Relaxed structures: I4/mmm La2O2Te(103) on I4/mmm Nd2O2Te(103)

1 cell of La2O2Te(103) on 1 of Nd2O2Te(103), with [010] along [010]; the film is strained by −1.6% and −1.6% in the plane and +1.4% along its normal. The learned potential PET-MAD placed the film on the substrate, for up to three pairs of terminations. DFT then relaxed up to 6 Å on each side of the interface, with the rest of the substrate held and the rest of the film rigid, and the same atoms of each slab alone.

The interface (14 La, 14 Nd, 28 O and 14 Te atoms), relaxed in r2SCAN+rVV10:
70
Lattice="4.0456 0 0 -2.0228 8.8423 0 0 0 53.76" pbc="T T F"
O 2.025 3.983 6.643
Te 2.017 7.786 7.34
Nd 2.021 1.726 7.357
Nd -0.004 4.866 7.365
O 0 2.642 8.12
O 2.024 1.303 9.632
Te 2.023 5.015 10.327
Nd -0.002 7.848 10.26
Nd 0 2.17 10.48
O 2.023 8.751 11.116
O 0 7.379 12.635
Nd 0 5.143 13.306
Te 2.023 2.264 13.37
Nd 2.023 8.226 13.434
O 2.023 5.99 14.106
O 0 4.602 15.577
Nd 0 2.367 16.249
Te 0 8.329 16.313
Nd 2.023 5.45 16.377
O 2.023 3.214 17.049
O 0 1.826 18.52
Nd 2.023 8.432 19.191
Nd 2.023 2.673 19.32
Te 0 5.553 19.256
O 2.023 0.438 19.991
O 2.023 7.906 21.474
Te 0 2.798 22.225
Nd 2.023 5.673 22.162
Nd 0 8.763 22.273
O 0 6.528 22.962
O 2.023 5.153 24.446
Nd 2.023 2.916 25.133
Te 0 0.042 25.172
Nd 0 6.012 25.237
O 0.001 3.778 25.929
O 2.023 2.392 27.422
La 2.024 0.126 28.132
La 0 3.286 28.249
Te 2.023 6.127 28.175
O 0.001 1.023 28.968
O 0.001 8.463 30.469
Te 2.024 3.361 31.239
La 0.001 6.2 31.176
La 0.001 0.516 31.296
O 2.024 7.089 32.005
O 0.001 5.687 33.51
La 0 3.431 34.207
Te 2.024 0.579 34.271
La 2.024 6.57 34.339
O 2.023 4.31 35.041
O 0.001 2.909 36.543
La 0 0.653 37.24
Te 0.001 6.643 37.304
La 2.024 3.792 37.372
O 2.023 1.532 38.074
O 0.001 0.131 39.576
Te 0.002 3.865 40.337
La 2.023 6.717 40.273
La 2.024 1.014 40.406
O 0 7.596 41.107
O 2.023 6.214 42.592
La 2.021 3.961 43.237
Te 0 1.115 43.381
La -0.001 7.127 43.448
O -0.001 4.827 44.085
O 2.022 3.493 45.597
La 2.015 1.269 46.348
La -0.002 4.41 46.357
Te 2.018 7.185 46.37
O -0.001 2.151 47.071

The slab of I4/mmm Nd2O2Te(103) alone (14 Nd, 14 O and 7 Te atoms), relaxed in r2SCAN+rVV10:
35
Lattice="4.0456 0 0 -2.0228 8.8423 0 0 0 33.6" pbc="T T F"
O 2.025 3.983 7.13
Nd 2.021 1.726 7.844
Te 2.017 7.786 7.827
Nd -0.004 4.866 7.851
O 0 2.642 8.606
O 2.024 1.303 10.118
Nd -0.002 7.848 10.746
Te 2.023 5.015 10.813
Nd 0 2.17 10.966
O 2.023 8.751 11.602
O 0 7.379 13.121
Nd 0 5.143 13.793
Te 2.023 2.264 13.857
Nd 2.023 8.226 13.921
O 2.023 5.99 14.592
O 0 4.602 16.064
Nd 0 2.367 16.735
Te 0 8.329 16.799
Nd 2.023 5.45 16.863
O 2.023 3.214 17.535
O 0 1.826 19.006
Te 0 5.553 19.742
Nd 2.023 8.432 19.678
Nd 2.023 2.673 19.806
O 2.023 0.438 20.477
O 2.022 7.885 21.939
Nd 2.023 5.651 22.572
Te 0 2.782 22.731
Nd 0 8.748 22.778
O 0 6.474 23.374
O 2.022 5.147 24.882
Nd 2.023 2.958 25.619
Nd 0 6.029 25.6
Te 2.023 8.812 25.64
O 0.001 3.81 26.357

The strained slab of I4/mmm La2O2Te(103) alone (14 La, 14 O and 7 Te atoms), relaxed in r2SCAN+rVV10:
35
Lattice="4.0456 0 0 -2.0228 8.8423 0 0 0 33.6" pbc="T T F"
O 2.023 2.407 6.995
La 2.023 0.154 7.734
La 0 3.301 7.72
Te 2.023 6.215 7.723
O 0.001 1.074 8.483
O 0.001 8.564 10.008
Te 2.024 3.423 10.706
La 0.001 6.263 10.65
La 0.001 0.591 10.849
O 2.025 7.171 11.513
O 0.001 5.77 13.004
La 0.001 3.514 13.701
Te 2.025 0.662 13.765
La 2.024 6.653 13.833
O 2.023 4.393 14.535
O 0.002 2.992 16.037
La 0.001 0.736 16.734
Te 0.002 6.726 16.798
La 2.024 3.875 16.866
O 2.023 1.615 17.568
O 0.002 0.214 19.07
Te 0.002 3.948 19.831
La 2.023 6.8 19.767
La 2.024 1.097 19.899
O 0 7.679 20.601
O 2.023 6.297 22.085
La 2.021 4.044 22.731
Te 0 1.198 22.875
La -0.001 7.21 22.942
O -0.001 4.91 23.579
O 2.022 3.576 25.091
La 2.016 1.352 25.842
La -0.002 4.493 25.851
Te 2.018 7.268 25.864
O -0.001 2.234 26.564
